Relaxed structures from a DFT study of interstitial Cr inside the layer in free-standing monolayer 2H-WS2

They can include metastable forms and reference structures, such as a clean host or a free molecule. Learned potentials proposed many of the starting structures, and made any amorphous part.

A slab (CrS72W36, net moment 6 μB), relaxed in HSE06:
109
Lattice="18.9535 0 0 -9.4768 16.4142 0 0 0 19" pbc="T T F"
Cr 0.001 -0.001 7.014
S 0 1.838 8.83
S -7.884 15.495 8.83
S 7.885 15.495 8.83
S 3.169 1.829 8.853
S 6.323 1.826 8.866
S 9.477 1.824 8.869
S 12.631 1.826 8.866
S 15.785 1.829 8.853
S -1.582 4.565 8.862
S 1.583 4.565 8.862
S 4.744 4.562 8.866
S 7.899 4.56 8.87
S 11.055 4.56 8.869
S 14.211 4.562 8.866
S -3.159 7.297 8.868
S 0.001 7.296 8.868
S 3.16 7.297 8.868
S 6.319 7.295 8.869
S 9.477 7.293 8.869
S 12.636 7.295 8.869
S -4.736 10.029 8.868
S -1.578 10.031 8.87
S 1.58 10.031 8.87
S 4.738 10.029 8.868
S 7.898 10.025 8.866
S 11.057 10.025 8.866
S -6.313 12.761 8.862
S -3.157 12.766 8.868
S 0.001 12.766 8.87
S 3.158 12.766 8.868
S 6.315 12.761 8.862
S 9.478 12.755 8.853
S -4.731 15.502 8.862
S -1.577 15.502 8.868
S 1.578 15.502 8.868
S 4.732 15.502 8.862
W 0.001 0 10.402
W 3.159 0.005 10.414
W 6.32 0.002 10.424
W 9.477 0 10.427
W 12.635 0.002 10.424
W 15.796 0.005 10.414
W 1.584 2.732 10.414
W 4.743 2.738 10.423
W 7.899 2.736 10.427
W 11.055 2.736 10.427
W 14.212 2.738 10.423
W 17.371 2.732 10.414
W 0.001 5.469 10.421
W 3.162 5.472 10.424
W 6.32 5.472 10.427
W 9.477 5.471 10.428
W 12.635 5.472 10.427
W 15.793 5.472 10.424
W -4.738 8.207 10.427
W -1.579 8.206 10.427
W 1.58 8.206 10.427
W 4.739 8.207 10.427
W 7.898 8.206 10.427
W 11.057 8.205 10.427
W -6.318 10.94 10.424
W -3.159 10.943 10.427
W 0.001 10.943 10.428
W 3.16 10.943 10.427
W 6.32 10.94 10.424
W 9.477 10.938 10.423
W -4.74 13.68 10.421
W -1.579 13.679 10.427
W 1.581 13.679 10.427
W 4.741 13.68 10.421
W 7.903 13.677 10.414
W 11.053 13.677 10.414
S 0.001 1.816 11.967
S 3.159 1.823 11.975
S 6.318 1.825 11.983
S 9.477 1.824 11.986
S 12.637 1.825 11.983
S 15.796 1.823 11.975
S -1.58 4.552 11.977
S 1.581 4.552 11.977
S 4.74 4.558 11.983
S 7.898 4.56 11.986
S 11.057 4.559 11.986
S 14.215 4.558 11.983
S -3.158 7.293 11.985
S 0.001 7.291 11.983
S 3.16 7.293 11.985
S 6.318 7.295 11.986
S 9.477 7.295 11.986
S 12.636 7.295 11.986
S -4.739 10.032 11.985
S -1.579 10.03 11.986
S 1.581 10.03 11.986
S 4.741 10.032 11.985
S 7.9 10.031 11.983
S 11.055 10.031 11.983
S -6.324 12.769 11.977
S -3.162 12.769 11.983
S 0.001 12.767 11.986
S 3.163 12.769 11.983
S 6.326 12.769 11.977
S 9.478 12.768 11.975
S -7.904 15.506 11.967
S -4.744 15.507 11.977
S -1.58 15.503 11.985
S 1.582 15.503 11.985
S 4.745 15.507 11.977
S 7.905 15.506 11.967

A slab (CrS72W36, charge +2), relaxed in HSE06:
109
Lattice="18.9535 0 0 -9.4768 16.4142 0 0 0 19" pbc="T T F"
S 0 2.194 7.829
S -7.576 15.317 7.829
S 7.577 15.317 7.829
S 3.187 1.84 8.015
S 6.341 1.832 8.023
S 9.477 1.828 8.032
S 12.613 1.832 8.023
S 15.767 1.84 8.015
S 4.757 4.575 8.023
S 7.904 4.563 8.032
S 11.05 4.563 8.032
S 14.197 4.575 8.023
S -1.614 4.655 8.017
S 1.614 4.655 8.017
S -3.166 7.321 8.03
S 0 7.333 8.026
S 3.167 7.321 8.03
S 6.322 7.293 8.032
S 9.477 7.287 8.032
S 12.632 7.293 8.032
S -4.719 10.012 8.03
S -1.573 10.034 8.036
S 1.574 10.034 8.036
S 4.72 10.011 8.03
S 7.894 10.007 8.023
S 11.061 10.007 8.023
S -6.252 12.689 8.017
S -3.126 12.748 8.026
S 3.126 12.748 8.026
S 6.252 12.689 8.017
S 9.477 12.734 8.015
S 0 12.76 8.036
S -4.638 15.484 8.017
S -1.553 15.496 8.03
S 1.554 15.496 8.03
S 4.638 15.484 8.017
W 0.001 0 8.463
W -1.588 2.814 9.547
W 1.589 2.815 9.547
W -7.833 13.632 9.548
W 7.834 13.631 9.548
W -6.245 16.382 9.548
W 6.246 16.382 9.547
W 6.36 0.005 9.586
W 9.477 0.004 9.596
W 12.595 0.005 9.586
W 4.753 2.744 9.575
W 7.904 2.742 9.592
W 11.05 2.742 9.592
W 14.201 2.744 9.575
W 0 5.519 9.579
W 3.184 5.505 9.586
W 6.327 5.474 9.592
W 9.477 5.471 9.595
W 12.627 5.474 9.592
W 15.77 5.505 9.586
W -1.581 8.219 9.597
W 1.581 8.219 9.597
W 4.743 8.205 9.596
W 7.9 8.198 9.592
W 11.054 8.198 9.592
W 14.212 8.205 9.596
W -3.149 10.936 9.597
W 0 10.943 9.602
W 3.15 10.935 9.597
W 6.302 10.904 9.586
W 9.477 10.926 9.575
W 12.652 10.904 9.586
W -4.697 13.654 9.579
W -1.568 13.674 9.597
W 1.569 13.674 9.597
W 4.697 13.654 9.579
Cr 0.001 -0.001 10.49
S 3.159 1.824 11.096
S 6.324 1.832 11.147
S 12.631 1.832 11.147
S 15.795 1.824 11.096
S -1.604 4.613 11.127
S 1.604 4.613 11.127
S 4.748 4.56 11.147
S 14.206 4.56 11.147
S 7.902 10.022 11.147
S 11.052 10.022 11.147
S -6.283 12.719 11.127
S 6.284 12.719 11.127
S 9.477 12.766 11.096
S -4.68 15.497 11.127
S 4.68 15.497 11.127
S 9.477 1.831 11.157
S 0 2.069 11.17
S 7.901 4.561 11.156
S 11.053 4.561 11.156
S -3.165 7.308 11.159
S 0 7.314 11.158
S 3.166 7.308 11.159
S 6.324 7.292 11.157
S 9.477 7.291 11.156
S 12.63 7.292 11.157
S -4.73 10.018 11.159
S -1.577 10.032 11.163
S 1.578 10.032 11.163
S 4.73 10.018 11.159
S -3.142 12.757 11.158
S 0 12.764 11.163
S 3.143 12.757 11.158
S -7.684 15.379 11.171
S 7.685 15.379 11.17
S -1.564 15.501 11.159
S 1.565 15.501 11.159

A slab (CrS72W36, charge +1, net moment 1 μB), relaxed in HSE06:
109
Lattice="18.9535 0 0 -9.4768 16.4142 0 0 0 19" pbc="T T F"
S -7.692 15.384 7.822
S 4.536 15.388 7.832
S 3.173 1.824 7.94
S 6.327 1.828 7.932
S 9.466 1.828 7.934
S 12.619 1.822 7.945
S 1.58 4.577 7.95
S 4.741 4.563 7.941
S 7.896 4.563 7.935
S 11.051 4.562 7.942
S -1.582 4.775 7.864
S 3.164 7.3 7.938
S 6.319 7.291 7.935
S 9.472 7.291 7.935
S 12.627 7.299 7.938
S -3.177 7.357 7.94
S 0.015 7.357 7.94
S -4.731 10.031 7.929
S -1.58 10.044 7.932
S 1.57 10.031 7.93
S 4.734 10.016 7.933
S 7.895 10.02 7.937
S 11.057 10.016 7.932
S -6.268 12.712 7.923
S 3.108 12.715 7.928
S 6.303 12.746 7.933
S 9.486 12.745 7.93
S -3.143 12.755 7.926
S -0.017 12.755 7.928
S -4.67 15.483 7.924
S -1.58 15.493 7.926
S 1.511 15.484 7.928
S -0.02 1.806 7.998
S 15.815 1.808 8.003
S 14.212 4.576 7.952
S 7.899 15.511 7.991
Cr 17.375 0.915 9.499
W 4.75 2.732 9.494
W 7.896 2.741 9.495
W 11.042 2.732 9.497
W 1.61 2.753 9.501
W 14.181 2.754 9.507
W -1.583 3.174 9.537
W 3.162 5.482 9.5
W 6.32 5.472 9.496
W 9.471 5.472 9.497
W 12.629 5.483 9.501
W -3.168 5.559 9.512
W 0.006 5.559 9.512
W -4.755 8.233 9.5
W -1.581 8.246 9.504
W 1.593 8.233 9.501
W 4.743 8.202 9.497
W 7.896 8.2 9.495
W 11.048 8.202 9.496
W -6.304 10.916 9.493
W -3.156 10.945 9.496
W -0.006 10.945 9.497
W 3.142 10.916 9.495
W 6.308 10.93 9.493
W 9.483 10.93 9.491
W -7.826 13.626 9.484
W 4.665 13.627 9.491
W 7.896 13.638 9.482
W -4.706 13.657 9.49
W -1.581 13.672 9.494
W 1.544 13.658 9.494
W -9.102 16.192 9.468
W 5.941 16.194 9.485
W -6.24 16.375 9.486
W -3.131 16.412 9.492
W -0.031 16.412 9.494
W 3.079 16.375 9.492
S -0.022 1.822 11.001
S 3.177 1.816 11.048
S 15.81 1.825 11.002
S 7.896 10.024 11.049
S 6.307 12.753 11.043
S 9.487 12.754 11.04
S 7.896 15.528 10.988
S 6.326 1.825 11.055
S 9.464 1.826 11.057
S 12.613 1.818 11.054
S 1.589 4.574 11.059
S 4.744 4.56 11.053
S 7.895 4.562 11.057
S 11.047 4.561 11.055
S 14.201 4.577 11.062
S 3.168 7.302 11.061
S 6.321 7.292 11.057
S 9.471 7.292 11.057
S 12.623 7.302 11.061
S -3.181 7.368 11.071
S 0.019 7.367 11.071
S -4.735 10.037 11.064
S 1.573 10.037 11.065
S 4.736 10.02 11.056
S 11.055 10.021 11.055
S -1.581 10.052 11.066
S -6.273 12.719 11.054
S 3.111 12.718 11.058
S -3.147 12.759 11.06
S -0.016 12.759 11.061
S -7.71 15.389 11.136
S 4.546 15.387 11.146
S -4.676 15.484 11.055
S -1.582 15.493 11.061
S 1.512 15.483 11.059
S -1.58 4.803 11.178

A slab (CrS72W36), relaxed in HSE06:
109
Lattice="18.9535 0 0 -9.4768 16.4142 0 0 0 19" pbc="T T F"
S -0.002 2.161 7.761
S -7.606 15.331 7.761
S 7.601 15.331 7.761
S 3.179 1.835 8
S 6.332 1.825 8.009
S 9.475 1.822 8.018
S 12.618 1.825 8.009
S 15.77 1.835 8
S -1.604 4.618 8.004
S 1.6 4.618 8.004
S 4.747 4.57 8.009
S 7.899 4.56 8.017
S 11.05 4.56 8.017
S 14.202 4.569 8.008
S -3.164 7.311 8.015
S -0.002 7.318 8.012
S 3.159 7.311 8.016
S 6.316 7.293 8.018
S 9.474 7.289 8.017
S 12.633 7.293 8.018
S -4.727 10.018 8.016
S -1.577 10.032 8.021
S 1.573 10.032 8.021
S 4.722 10.018 8.016
S 7.89 10.014 8.009
S 11.059 10.014 8.008
S -6.279 12.715 8.004
S 6.274 12.715 8.005
S 9.474 12.739 8
S -3.14 12.753 8.013
S -0.002 12.759 8.021
S 3.135 12.752 8.013
S -4.677 15.49 8.004
S -1.565 15.494 8.016
S 1.561 15.494 8.016
S 4.672 15.49 8.005
W 9.474 16.412 8.487
W -1.587 2.775 9.535
W 1.583 2.775 9.534
W -7.866 13.651 9.535
W 7.862 13.651 9.535
W -6.281 16.397 9.534
W 6.277 16.396 9.535
W 4.746 2.739 9.558
W 7.899 2.737 9.575
W 11.051 2.737 9.575
W 14.203 2.739 9.558
W -0.002 5.498 9.564
W 3.169 5.491 9.569
W 6.32 5.471 9.575
W 9.475 5.47 9.577
W 12.629 5.471 9.575
W 15.78 5.491 9.569
W -1.581 8.213 9.579
W 1.577 8.213 9.579
W 4.736 8.205 9.579
W 7.896 8.201 9.575
W 11.053 8.201 9.575
W 14.213 8.205 9.578
W -3.154 10.937 9.579
W -0.002 10.941 9.583
W 3.149 10.937 9.58
W 6.303 10.92 9.57
W 9.475 10.93 9.558
W 12.646 10.92 9.569
W -4.716 13.662 9.564
W -1.575 13.672 9.58
W 1.57 13.672 9.58
W 4.711 13.662 9.564
W -3.137 16.412 9.569
W -0.002 16.412 9.579
W 3.132 16.412 9.57
Cr 9.474 16.412 10.539
S 3.153 1.82 11.081
S 6.315 1.825 11.127
S 9.475 1.825 11.136
S 12.634 1.825 11.127
S 15.796 1.82 11.081
S -1.595 4.58 11.11
S 1.591 4.58 11.11
S 4.739 4.556 11.127
S 7.896 4.558 11.135
S 11.053 4.558 11.135
S 14.21 4.556 11.127
S -3.163 7.3 11.137
S -0.002 7.301 11.137
S 3.159 7.3 11.138
S 6.318 7.292 11.136
S 9.475 7.292 11.135
S 12.631 7.292 11.135
S -4.736 10.024 11.137
S -1.58 10.03 11.142
S 1.576 10.03 11.143
S 4.731 10.024 11.138
S 7.898 10.028 11.127
S 11.051 10.028 11.127
S -6.307 12.742 11.11
S 6.303 12.741 11.111
S -3.154 12.761 11.138
S -0.002 12.763 11.143
S 3.15 12.761 11.138
S 9.475 12.769 11.081
S -4.714 15.501 11.11
S -1.575 15.499 11.138
S 1.57 15.499 11.138
S 4.71 15.501 11.111
S -0.002 2.054 11.239
S -7.698 15.385 11.239
S 7.693 15.384 11.239

A slab (CrS72W36, charge -1, net moment 1 μB), relaxed in HSE06:
109
Lattice="18.9535 0 0 -9.4768 16.4142 0 0 0 19" pbc="T T F"
S -0.021 2.152 7.734
S -7.613 15.317 7.732
S 7.676 15.378 7.753
S 6.301 1.822 7.934
S 9.461 1.822 7.923
S 12.614 1.825 7.912
S 15.77 1.844 7.912
S 4.728 4.545 7.935
S -1.609 4.625 7.911
S 1.59 4.607 7.926
S 7.881 4.551 7.927
S 11.038 4.556 7.915
S 14.194 4.569 7.903
S -3.163 7.317 7.898
S 0.003 7.32 7.906
S 3.16 7.307 7.919
S 6.309 7.284 7.924
S 9.463 7.284 7.916
S 12.625 7.291 7.906
S -4.721 10.016 7.898
S -1.568 10.036 7.905
S 1.583 10.038 7.912
S 4.731 10.024 7.916
S 7.889 10.015 7.914
S 11.053 10.011 7.905
S -6.274 12.709 7.915
S 6.297 12.735 7.911
S 9.483 12.742 7.918
S -3.134 12.755 7.906
S 0.009 12.765 7.912
S 3.154 12.764 7.913
S -4.689 15.487 7.929
S -1.568 15.497 7.919
S 1.569 15.499 7.914
S 4.698 15.501 7.91
S 3.131 1.806 7.974
W 0.056 0.025 8.548
W 12.616 -0.001 9.471
W 15.756 0.005 9.457
W 4.721 2.725 9.5
W 7.886 2.731 9.487
W 11.042 2.736 9.475
W 14.196 2.746 9.462
W -1.616 2.806 9.466
W 1.537 2.798 9.496
W -0.007 5.516 9.472
W 3.161 5.495 9.484
W 6.307 5.465 9.487
W 9.465 5.466 9.477
W 12.621 5.472 9.466
W 15.769 5.508 9.459
W -1.58 8.221 9.465
W 1.578 8.222 9.474
W 4.735 8.209 9.48
W 7.89 8.197 9.476
W 11.049 8.196 9.467
W 14.213 8.205 9.461
W -3.146 10.934 9.465
W 0.006 10.945 9.471
W 3.157 10.944 9.475
W 6.307 10.929 9.472
W 9.477 10.925 9.465
W 12.655 10.902 9.461
W -7.849 13.617 9.472
W -4.7 13.648 9.474
W 7.879 13.649 9.459
W -1.565 13.669 9.474
W 1.58 13.676 9.475
W 4.728 13.673 9.47
W -6.283 16.345 9.5
W -3.135 16.404 9.484
W 0.001 16.41 9.479
Cr 0.172 0.08 10.732
S 3.119 1.801 11.031
S 6.31 1.815 11.049
S 9.472 1.821 11.038
S 12.627 1.828 11.028
S 15.78 1.837 11.002
S -1.621 4.628 11.017
S 1.582 4.621 11.038
S 4.727 4.557 11.048
S 7.89 4.556 11.042
S 11.048 4.559 11.031
S 14.201 4.568 11.022
S -3.167 7.314 11.024
S -0.007 7.323 11.034
S 3.156 7.314 11.04
S 6.312 7.293 11.039
S 9.472 7.29 11.032
S 12.631 7.293 11.023
S -4.724 10.013 11.024
S -1.574 10.033 11.028
S 1.58 10.039 11.035
S 4.734 10.031 11.036
S 7.897 10.023 11.03
S 11.057 10.016 11.024
S -6.275 12.694 11.019
S -3.134 12.745 11.035
S 6.311 12.748 11.023
S 0.008 12.762 11.035
S 3.159 12.767 11.034
S 9.48 12.754 11.004
S -4.678 15.473 11.039
S -1.562 15.489 11.04
S 1.577 15.499 11.036
S 4.717 15.508 11.021
S 7.731 15.413 11.159
S -0.063 2.2 11.25
S -7.581 15.253 11.268

A slab (CrS72W36, charge +2), relaxed in rev-vdW-DF2:
109
Lattice="19.0394 0 0 -9.5197 16.4886 0 0 0 19" pbc="T T F"
S -1.585 4.794 7.813
S -7.745 15.465 7.813
S 4.576 15.464 7.813
S 3.194 1.833 7.926
S 6.358 1.838 7.92
S 9.511 1.838 7.92
S 12.676 1.832 7.926
S 1.599 4.595 7.926
S 4.771 4.585 7.925
S 7.935 4.584 7.919
S 11.098 4.585 7.925
S 14.271 4.595 7.926
S 3.186 7.333 7.92
S 6.353 7.325 7.919
S 9.517 7.325 7.919
S 12.684 7.333 7.92
S -3.192 7.387 7.918
S 0.022 7.387 7.918
S -4.753 10.078 7.915
S -1.585 10.089 7.917
S 1.583 10.078 7.915
S 4.762 10.063 7.92
S 7.935 10.065 7.925
S 11.107 10.063 7.92
S -6.304 12.776 7.918
S -3.16 12.817 7.917
S -0.01 12.817 7.917
S 3.133 12.776 7.918
S 6.34 12.807 7.926
S 9.53 12.807 7.926
S -4.696 15.56 7.918
S -1.585 15.566 7.915
S 1.526 15.56 7.918
S -0.024 1.816 7.981
S 15.894 1.816 7.981
S 7.935 15.602 7.982
W 6.376 0.002 9.5
W 9.493 0.002 9.5
Cr 17.455 0.915 9.5
W 4.776 2.749 9.5
W 11.094 2.749 9.5
W 1.623 2.767 9.5
W 7.935 2.756 9.5
W 14.247 2.767 9.5
W -1.585 3.2 9.5
W 3.184 5.506 9.5
W 6.354 5.499 9.5
W 9.515 5.499 9.5
W 12.686 5.506 9.5
W -3.185 5.57 9.5
W 0.016 5.57 9.5
W 4.769 8.239 9.5
W 7.935 8.236 9.5
W 11.1 8.239 9.5
W -1.585 8.273 9.5
W 1.605 8.266 9.5
W 14.264 8.266 9.5
W -3.169 10.993 9.5
W -0.001 10.993 9.5
W 3.163 10.966 9.5
W 6.343 10.978 9.5
W 9.527 10.979 9.5
W 12.706 10.966 9.5
W -7.874 13.691 9.5
W -4.732 13.725 9.5
W -1.585 13.737 9.5
W 1.562 13.725 9.5
W 4.704 13.691 9.5
W 7.935 13.7 9.5
W -9.126 16.262 9.5
W 5.957 16.262 9.5
W -6.273 16.463 9.5
W 3.104 16.463 9.5
S -0.025 1.817 11.019
S 15.894 1.816 11.019
S 7.935 15.602 11.019
S 3.194 1.833 11.074
S 6.359 1.838 11.08
S 9.511 1.838 11.08
S 12.676 1.833 11.074
S 1.599 4.595 11.074
S 4.771 4.585 11.075
S 7.935 4.584 11.08
S 11.099 4.585 11.075
S 14.271 4.595 11.073
S 3.186 7.333 11.08
S 6.353 7.325 11.08
S 9.517 7.325 11.08
S 12.684 7.333 11.08
S -3.192 7.387 11.082
S 0.022 7.387 11.082
S -4.753 10.078 11.084
S -1.585 10.089 11.082
S 1.583 10.078 11.084
S 4.762 10.063 11.08
S 7.935 10.065 11.075
S 11.107 10.063 11.08
S -6.304 12.776 11.082
S -3.16 12.816 11.083
S -0.01 12.817 11.083
S 3.133 12.776 11.082
S 6.34 12.806 11.074
S 9.53 12.807 11.074
S -4.696 15.56 11.082
S -1.585 15.566 11.084
S 1.526 15.56 11.082
S -1.585 4.795 11.186
S -7.745 15.465 11.187
S 4.575 15.465 11.187

A slab (CrS72W36, charge +1, net moment 1 μB), relaxed in rev-vdW-DF2:
109
Lattice="19.0394 0 0 -9.5197 16.4886 0 0 0 19" pbc="T T F"
S 0 2.194 7.774
S -7.62 15.391 7.773
S 7.621 15.392 7.773
S 3.197 1.845 7.997
S 6.366 1.838 8.004
S 9.52 1.835 8.014
S 12.675 1.838 8.004
S 15.844 1.846 7.997
S 4.775 4.593 8.005
S 7.939 4.583 8.014
S 11.102 4.583 8.014
S 14.266 4.593 8.004
S -1.615 4.66 7.999
S 1.616 4.66 7.999
S 6.35 7.327 8.014
S 9.52 7.322 8.014
S 12.691 7.327 8.014
S -3.178 7.35 8.012
S 0.001 7.36 8.008
S 3.179 7.35 8.012
S -4.743 10.061 8.012
S -1.581 10.079 8.018
S 1.582 10.08 8.018
S 4.744 10.061 8.012
S 7.93 10.057 8.005
S 11.111 10.057 8.005
S -6.292 12.759 7.999
S -3.146 12.809 8.008
S 0.001 12.818 8.018
S 3.147 12.809 8.008
S 6.293 12.759 7.999
S 9.52 12.798 7.998
S -4.676 15.558 7.999
S -1.565 15.566 8.012
S 1.566 15.566 8.012
S 4.678 15.558 7.999
W 0.001 0 8.429
W -1.589 2.807 9.545
W 1.59 2.807 9.545
W -7.883 13.709 9.545
W 7.884 13.709 9.545
W -6.295 16.462 9.545
W 6.296 16.462 9.545
W 6.38 0.004 9.584
W 9.52 0.003 9.594
W 12.661 0.004 9.584
W 4.772 2.755 9.573
W 7.938 2.753 9.59
W 11.102 2.753 9.59
W 14.268 2.755 9.572
W 0.001 5.534 9.577
W 3.193 5.523 9.584
W 6.353 5.498 9.59
W 9.52 5.496 9.593
W 12.687 5.498 9.59
W 15.847 5.523 9.584
W 4.763 8.243 9.594
W 7.935 8.238 9.59
W 11.105 8.238 9.59
W 14.277 8.243 9.594
W -1.587 8.254 9.595
W 1.588 8.254 9.595
W -3.165 10.987 9.595
W 0.001 10.993 9.599
W 3.166 10.987 9.595
W 6.334 10.962 9.584
W 9.52 10.978 9.573
W 12.707 10.962 9.584
W -4.727 13.722 9.577
W -1.577 13.736 9.595
W 1.579 13.736 9.595
W 4.728 13.722 9.577
Cr 0.001 0 10.514
S 3.169 1.829 11.11
S 15.871 1.83 11.11
S -1.605 4.617 11.142
S 1.606 4.617 11.142
S -6.323 12.789 11.142
S 6.325 12.79 11.142
S 9.52 12.83 11.11
S -4.718 15.571 11.141
S 4.72 15.571 11.141
S 6.348 1.838 11.16
S 9.52 1.837 11.17
S 12.692 1.838 11.16
S 0 2.067 11.226
S 4.766 4.578 11.16
S 7.936 4.581 11.169
S 11.105 4.581 11.169
S 14.274 4.578 11.16
S -3.177 7.338 11.172
S 0.001 7.341 11.171
S 3.178 7.338 11.172
S 6.352 7.325 11.17
S 9.52 7.326 11.17
S 12.689 7.325 11.17
S -4.753 10.068 11.172
S -1.584 10.077 11.177
S 1.586 10.077 11.177
S 4.755 10.068 11.172
S 7.938 10.072 11.161
S 11.103 10.072 11.161
S -3.162 12.818 11.172
S 0.001 12.823 11.177
S 3.163 12.818 11.171
S -7.729 15.454 11.227
S 7.73 15.455 11.227
S -1.576 15.572 11.172
S 1.577 15.572 11.172

A slab (CrS72W36), relaxed in rev-vdW-DF2:
109
Lattice="19.0394 0 0 -9.5197 16.4886 0 0 0 19" pbc="T T F"
S 0 2.184 7.738
S -7.628 15.396 7.736
S 7.631 15.398 7.738
S 3.19 1.842 7.994
S 6.361 1.835 8.002
S 9.52 1.833 8.012
S 12.679 1.836 8.002
S 15.849 1.843 7.994
S -1.609 4.644 7.997
S 1.61 4.644 7.997
S 4.77 4.591 8.002
S 7.937 4.583 8.011
S 11.103 4.583 8.011
S 14.27 4.591 8.002
S -3.175 7.347 8.01
S 3.176 7.347 8.01
S 6.347 7.328 8.012
S 9.52 7.324 8.011
S 12.693 7.328 8.012
S 0.001 7.354 8.006
S -4.745 10.065 8.01
S -1.581 10.079 8.015
S 1.583 10.079 8.015
S 4.746 10.065 8.01
S 7.929 10.063 8.002
S 11.111 10.063 8.002
S -6.303 12.773 7.996
S -3.15 12.812 8.005
S 0.001 12.819 8.015
S 3.152 12.812 8.006
S 6.304 12.774 7.997
S 9.52 12.804 7.994
S -4.693 15.561 7.996
S -1.569 15.566 8.01
S 1.571 15.566 8.01
S 4.695 15.562 7.997
W 0.002 0.001 8.425
W -1.584 2.789 9.542
W 1.584 2.789 9.542
W -7.896 13.723 9.541
W 7.898 13.723 9.542
W -6.313 16.465 9.541
W 6.314 16.467 9.542
W 6.371 0.001 9.58
W 9.52 0.001 9.59
W 12.67 0.001 9.58
W 4.767 2.752 9.568
W 7.936 2.751 9.586
W 11.104 2.751 9.586
W 14.272 2.753 9.569
W -3.185 5.517 9.581
W 0 5.526 9.575
W 3.186 5.517 9.58
W 6.35 5.498 9.586
W 9.52 5.496 9.588
W 12.69 5.498 9.586
W -4.76 8.244 9.59
W 4.761 8.244 9.59
W 7.934 8.241 9.586
W 11.106 8.241 9.586
W -1.586 8.253 9.591
W 1.587 8.253 9.591
W -6.334 10.971 9.58
W -3.165 10.989 9.591
W 0.001 10.993 9.595
W 3.167 10.989 9.591
W 6.335 10.972 9.58
W 9.52 10.984 9.568
W -4.734 13.726 9.574
W -1.579 13.736 9.59
W 1.58 13.736 9.591
W 4.735 13.726 9.574
Cr 0.002 0.001 10.522
S 3.163 1.826 11.105
S 15.876 1.827 11.106
S -1.599 4.602 11.138
S 1.6 4.602 11.138
S -6.334 12.803 11.137
S 6.335 12.804 11.138
S 9.52 12.836 11.106
S -4.735 15.573 11.137
S 4.736 15.573 11.137
S 6.344 1.835 11.155
S 9.52 1.836 11.164
S 12.696 1.836 11.155
S 4.762 4.576 11.155
S 7.934 4.581 11.163
S 11.106 4.581 11.163
S 14.278 4.577 11.155
S -3.175 7.335 11.166
S 0 7.337 11.167
S 3.176 7.335 11.166
S 6.35 7.327 11.164
S 9.52 7.328 11.163
S 12.69 7.327 11.164
S -4.755 10.072 11.166
S -1.585 10.078 11.171
S 1.586 10.078 11.171
S 4.756 10.072 11.166
S 7.938 10.077 11.155
S 11.103 10.077 11.155
S -3.166 12.821 11.166
S 0 12.823 11.171
S 3.167 12.821 11.166
S -1.58 15.571 11.166
S 1.581 15.572 11.166
S 0 2.057 11.264
S -7.737 15.46 11.263
S 7.74 15.461 11.263

A slab (CrS72W36, charge -1, net moment 1 μB), relaxed in rev-vdW-DF2:
109
Lattice="19.0394 0 0 -9.5197 16.4886 0 0 0 19" pbc="T T F"
S 0.022 2.128 7.749
S -7.662 15.442 7.746
S 7.596 15.379 7.695
S 6.371 1.838 7.939
S 9.527 1.834 7.95
S 12.687 1.833 7.946
S 3.21 1.853 7.926
S -1.601 4.63 7.932
S 1.614 4.639 7.931
S 4.777 4.598 7.939
S 7.944 4.587 7.949
S 14.278 4.581 7.949
S -3.175 7.341 7.947
S -0.001 7.347 7.942
S 3.175 7.345 7.943
S 6.352 7.334 7.95
S -4.75 10.068 7.947
S -1.586 10.076 7.947
S 1.576 10.075 7.947
S 4.74 10.063 7.945
S 7.932 10.072 7.947
S 11.106 10.076 7.949
S -6.31 12.787 7.932
S -3.157 12.814 7.941
S -0.007 12.816 7.947
S 3.141 12.806 7.94
S 6.293 12.767 7.946
S -4.694 15.566 7.932
S -1.57 15.566 7.942
S 1.565 15.562 7.945
S 4.683 15.555 7.946
S 15.863 1.825 7.955
S 11.11 4.583 7.952
S 9.524 7.331 7.953
S 12.694 7.329 7.952
S 9.512 12.827 7.957
W 9.456 16.448 8.482
W 3.236 0.004 9.488
W 6.376 0 9.515
W 9.518 -0.001 9.524
W 14.28 2.742 9.518
W -1.572 2.796 9.496
W 1.621 2.799 9.488
W 4.78 2.759 9.505
W 7.944 2.754 9.522
W 11.109 2.75 9.526
W -3.175 5.513 9.519
W 0.002 5.52 9.512
W 3.187 5.521 9.515
W 6.356 5.503 9.522
W 9.525 5.5 9.527
W 12.696 5.498 9.526
W -4.758 8.245 9.526
W 1.585 8.25 9.524
W 4.757 8.243 9.525
W 7.936 8.246 9.526
W 11.109 8.247 9.527
W -1.586 8.251 9.525
W -6.332 10.982 9.519
W -3.167 10.989 9.525
W -0.006 10.989 9.527
W 3.156 10.983 9.525
W 6.324 10.963 9.521
W 9.515 10.997 9.519
W -7.882 13.73 9.496
W -4.737 13.73 9.512
W -1.582 13.736 9.523
W 1.57 13.73 9.525
W 4.714 13.714 9.52
W 7.866 13.725 9.508
W 6.299 16.44 9.507
W 3.136 16.485 9.521
Cr 9.41 16.419 10.611
S 3.186 1.839 11.052
S 6.354 1.838 11.091
S 9.523 1.834 11.1
S 12.696 1.831 11.099
S 15.888 1.816 11.058
S -1.592 4.602 11.084
S 1.607 4.607 11.08
S 4.769 4.583 11.091
S 7.939 4.584 11.1
S 11.111 4.582 11.102
S 14.286 4.574 11.095
S -3.172 7.334 11.101
S 0 7.334 11.1
S 3.174 7.335 11.101
S 6.35 7.331 11.1
S 9.524 7.332 11.102
S 12.695 7.33 11.102
S -4.754 10.074 11.101
S -1.588 10.075 11.105
S 1.577 10.072 11.104
S 4.744 10.065 11.103
S 7.934 10.08 11.099
S 11.104 10.085 11.096
S -6.328 12.808 11.085
S -3.167 12.821 11.1
S -0.008 12.818 11.104
S 3.147 12.81 11.106
S 6.305 12.78 11.086
S 9.517 12.853 11.059
S -4.724 15.577 11.08
S -1.58 15.569 11.101
S 1.568 15.564 11.103
S 4.7 15.56 11.085
S 0.03 2.045 11.2
S -7.727 15.49 11.203
S 7.621 15.394 11.305
